Relaxed structures: Nb5AlSn2

Films of Nb5AlSn2 with (101) faces were cut to different thicknesses. Each has the bulk's composition, and bare surfaces. The in-plane lattice was held at the bulk's, and all atoms relaxed.

Nb5AlSn2 (I4/mcm), relaxed in PBEsol:
{"group": "I4/mcm", "cell": {"a": 10.607, "c": 5.136}, "sites": [["Al", "4a", 0, 0, 0.25], ["Nb", "4b", 0, 0.5, 0.25], ["Nb", "16k", 0.072, 0.2184, 0], ["Sn", "8h", 0.1684, 0.3316, 0.5]]}

The (101) surface of Nb5AlSn2 (I4/mcm), 4.6 Å film, relaxed in r2SCAN:
16
Lattice="7.9876 0.0003 0 -0.8377 7.9435 0 0 0 16.9571" pbc="T T F"
Sn 5.27 4.558 6.747
Nb 1.23 2.499 7.012
Sn 1.887 7.8 7.021
Al 6.601 1.413 7.157
Nb 2.504 4.889 7.486
Nb -0.492 6.263 7.473
Nb 4.031 2.209 8.043
Nb 4.358 7.192 8.326
Nb 7.427 3.769 8.631
Nb 0.604 0.808 8.914
Nb 4.29 4.697 9.484
Nb 1.294 6.071 9.471
Al 6.022 1.604 9.8
Nb 3.406 0.518 9.945
Sn 1.911 3.16 9.936
Sn 6.515 6.403 10.21

The (101) surface of Nb5AlSn2 (I4/mcm), 4.6 Å film, relaxed in PBEsol:
16
Lattice="7.9274 -0.0001 0 -0.8318 7.8836 0 0 0 16.9571" pbc="T T F"
Sn 5.222 4.513 6.74
Nb 1.224 2.49 7.029
Sn 1.865 7.735 7.019
Al 6.553 1.372 7.146
Nb 2.471 4.849 7.5
Nb -0.531 6.246 7.492
Nb 3.994 2.183 8.04
Nb 4.32 7.129 8.338
Nb 7.376 3.748 8.619
Nb 0.606 0.811 8.917
Nb 4.299 4.631 9.465
Nb 1.297 6.029 9.457
Al 5.975 1.622 9.811
Nb 3.377 0.504 9.928
Sn 1.904 3.143 9.938
Sn 6.474 6.365 10.217

The (101) surface of Nb5AlSn2 (I4/mcm), 6.9 Å film, relaxed in r2SCAN:
24
Lattice="7.9876 0.0003 0 -0.8377 7.9435 0 0 0 19.2683" pbc="T T F"
Nb 1.293 2.148 6.802
Sn 5.023 5.074 6.993
Al 6.661 1.131 7.16
Nb -0.509 6.712 7.25
Nb 2.173 4.791 7.274
Sn 2.088 7.803 7.396
Nb 4.136 2.438 7.76
Nb 7.395 3.703 8.037
Nb 4.418 7.371 8.914
Nb 0.427 0.576 9.307
Sn 1.788 3.083 9.454
Al 5.996 2.001 9.634
Nb 1.561 5.948 9.634
Sn 6.676 5.873 9.814
Nb 4.326 4.256 9.961
Nb 3.515 0.994 10.354
Nb 7.542 3.57 11.231
Nb 6.626 0.197 11.508
Sn 3.351 6.667 11.872
Nb 2.538 3.969 12.019
Nb 0.347 6.435 11.994
Al 5.061 2.571 12.108
Sn 1.167 1.356 12.275
Nb 5.799 5.282 12.466

The (101) surface of Nb5AlSn2 (I4/mcm), 6.9 Å film, relaxed in PBEsol:
24
Lattice="7.9274 -0.0001 0 -0.8318 7.8836 0 0 0 19.2683" pbc="T T F"
Nb 1.285 2.11 6.859
Sn 4.99 5.061 7.012
Al 6.596 1.086 7.15
Nb 2.154 4.761 7.305
Nb -0.464 6.637 7.265
Sn 2.121 7.737 7.391
Nb 4.102 2.436 7.773
Nb 7.331 3.665 8.041
Nb 4.39 7.297 8.961
Nb 0.428 0.567 9.299
Sn 1.76 3.066 9.469
Al 5.948 1.982 9.634
Nb 1.559 5.914 9.634
Sn 6.634 5.815 9.8
Nb 4.288 4.228 9.969
Nb 3.47 0.991 10.307
Nb 7.477 3.534 11.227
Nb 6.593 0.194 11.495
Sn 3.314 6.664 11.877
Nb 2.491 3.978 12.004
Nb 0.35 6.384 11.963
Al 4.988 2.532 12.118
Sn 1.183 1.353 12.256
Nb 5.733 5.242 12.41

The (101) surface of Nb5AlSn2 (I4/mcm), 9.2 Å film, relaxed in r2SCAN:
32
Lattice="7.9876 0.0003 0 -0.8377 7.9435 0 0 0 21.5796" pbc="T T F"
Nb 1.336 2.147 6.935
Sn 5.17 5.074 6.918
Al 6.731 1.185 7.143
Nb 2.356 4.776 7.319
Sn 2.166 7.811 7.266
Nb -0.482 6.753 7.405
Nb 4.216 2.476 7.685
Nb 7.406 3.734 8.164
Nb 4.51 7.307 8.725
Nb 0.439 0.661 9.308
Nb 1.454 5.963 9.449
Sn 1.819 3.163 9.546
Al 6.009 1.915 9.638
Nb 4.429 4.222 9.765
Sn 6.649 5.982 10.121
Nb 3.48 0.971 10.216
Nb 7.467 3.555 11.364
Sn 3.46 6.487 11.459
Nb 6.518 0.304 11.815
Al 4.938 2.611 11.942
Sn 1.141 1.363 12.034
Nb 0.668 6.506 12.131
Nb 2.521 3.865 12.272
Nb 5.6 5.162 12.854
Nb 3.541 0.792 13.416
Nb 6.731 2.05 13.895
Nb 2.604 5.716 14.175
Sn -0.044 4.659 14.313
Nb -0.234 7.694 14.26
Al 4.216 3.341 14.437
Nb 1.624 2.378 14.645
Sn 4.939 7.395 14.661

The (101) surface of Nb5AlSn2 (I4/mcm), 9.2 Å film, relaxed in PBEsol:
32
Lattice="7.9274 -0.0001 0 -0.8318 7.8836 0 0 0 21.5796" pbc="T T F"
Sn 5.136 5.05 6.945
Nb 1.335 2.133 6.979
Al 6.676 1.156 7.139
Sn 2.173 7.747 7.276
Nb 2.342 4.748 7.354
Nb -0.45 6.673 7.424
Nb 4.18 2.466 7.704
Nb 7.354 3.706 8.175
Nb 4.477 7.248 8.763
Nb 0.442 0.651 9.303
Nb 1.45 5.925 9.466
Al 5.969 1.902 9.642
Sn 1.804 3.144 9.569
Nb 4.398 4.196 9.776
Sn 6.6 5.932 10.118
Nb 3.449 0.959 10.21
Nb 7.415 3.532 11.369
Sn 3.432 6.443 11.461
Nb 6.467 0.295 11.804
Al 4.896 2.589 11.937
Sn 1.133 1.348 12.011
Nb 0.655 6.45 12.113
Nb 2.495 3.841 12.276
Nb 5.556 5.127 12.817
Nb 3.51 0.786 13.404
Nb 6.685 2.025 13.875
Nb 2.556 5.702 14.156
Nb -0.237 7.627 14.226
Sn -0.067 4.628 14.303
Al 4.189 3.335 14.44
Nb 1.602 2.359 14.601
Sn 4.897 7.325 14.635

The (101) surface of Nb5AlSn2 (I4/mcm), 11.6 Å film, relaxed in r2SCAN:
40
Lattice="7.9876 0.0003 0 -0.8377 7.9435 0 0 0 23.8909" pbc="T T F"
Nb 1.323 2.082 6.922
Sn 5.168 5.049 6.944
Al 6.718 1.144 7.128
Nb 2.333 4.731 7.273
Nb -0.498 6.795 7.348
Sn 2.162 7.759 7.257
Nb 4.173 2.444 7.683
Nb 7.422 3.681 8.123
Nb 4.467 7.301 8.758
Nb 0.423 0.626 9.363
Nb 1.494 5.919 9.446
Sn 1.826 3.108 9.509
Al 5.971 1.897 9.591
Nb 4.397 4.211 9.82
Sn 6.65 5.927 9.982
Nb 3.442 0.932 10.233
Nb 7.485 3.508 11.219
Sn 3.392 6.508 11.569
Nb 6.531 0.25 11.706
Al 4.958 2.532 11.945
Nb 0.601 6.566 11.945
Nb 2.523 3.858 12.185
Sn 1.088 1.393 12.322
Nb 5.663 5.148 12.672
Nb 3.525 0.857 13.658
Sn 0.168 4.571 13.909
Nb 6.686 2.151 14.071
Al 4.219 3.473 14.3
Nb -0.137 7.387 14.445
Sn 5.021 7.422 14.382
Nb 2.7 5.767 14.528
Nb 1.764 2.544 15.133
Nb 5.841 5.103 15.768
Nb 4.952 1.743 16.208
Nb 0.944 5.497 16.543
Nb 7.419 0.153 16.618
Sn 2.461 0.301 16.634
Al 3.392 4.137 16.763
Sn 7.438 3.005 16.947
Nb 4.053 6.814 16.969

The (101) surface of Nb5AlSn2 (I4/mcm), 11.6 Å film, relaxed in PBEsol:
40
Lattice="7.9274 -0.0001 0 -0.8318 7.8836 0 0 0 23.8909" pbc="T T F"
Nb 1.322 2.055 6.987
Sn 5.128 5.026 6.975
Al 6.661 1.107 7.133
Nb 2.313 4.704 7.318
Sn 2.178 7.691 7.277
Nb -0.465 6.71 7.386
Nb 4.138 2.433 7.706
Nb 7.362 3.654 8.146
Nb 4.439 7.234 8.807
Nb 0.424 0.618 9.373
Sn 1.807 3.088 9.54
Nb 1.49 5.88 9.474
Al 5.924 1.879 9.6
Nb 4.361 4.184 9.83
Sn 6.605 5.874 10.003
Nb 3.405 0.92 10.237
Nb 7.427 3.473 11.227
Sn 3.375 6.465 11.577
Nb 6.491 0.247 11.703
Al 4.913 2.505 11.945
Nb 0.606 6.527 11.945
Nb 2.502 3.837 12.188
Sn 1.085 1.391 12.314
Nb 5.612 5.107 12.663
Nb 3.495 0.839 13.654
Sn 0.158 4.541 13.888
Nb 6.641 2.132 14.061
Al 4.185 3.445 14.291
Nb -0.13 7.339 14.417
Sn 4.986 7.361 14.351
Nb 2.675 5.727 14.518
Nb 1.738 2.53 15.083
Nb 5.799 5.061 15.745
Nb 4.923 1.727 16.185
Nb 0.899 5.481 16.505
Nb 7.372 0.15 16.573
Sn 2.43 0.329 16.614
Al 3.34 4.097 16.758
Sn 7.397 2.983 16.916
Nb 4.01 6.77 16.903
